Relaxed point defects in Lu4Mg13Nd3 (P4mm)

Each is one defect in a periodic cell, named by the atoms that it adds and removes. Nearby atoms may have rearranged, and its site needn't be the most stable one. Unless it was free, the lattice is the bulk crystal's, which may come from another functional.

One interstitial H atom (HLu4Mg13Nd3, net moment 1.1 μB), relaxed in r2SCAN with the lattice free:
21
Lattice="5.1134 -0.0097 -0.0015 -0.0097 5.1134 -0.0015 -0.0059 -0.006 19.7301" pbc="T T T"
Lu 2.513 2.513 0.045
Mg 5.08 2.51 2.041
Mg 2.511 5.079 2.041
Mg 2.519 2.519 3.976
Nd 5.073 5.072 4.018
Mg 5.078 2.515 5.872
Mg 2.516 5.077 5.872
Mg 5.073 5.072 7.747
Nd 2.523 2.522 7.79
Mg 5.079 2.516 9.635
Mg 2.517 5.078 9.635
Mg 2.521 2.52 11.549
Nd 5.074 5.073 11.462
Mg 5.061 2.52 13.602
Mg 2.52 5.06 13.602
Mg 5.074 5.073 15.325
Mg 2.5 2.499 15.398
Lu 5.062 2.504 17.521
Lu 2.505 5.062 17.521
H 1.235 1.234 18.616
Lu 5.059 5.058 19.708
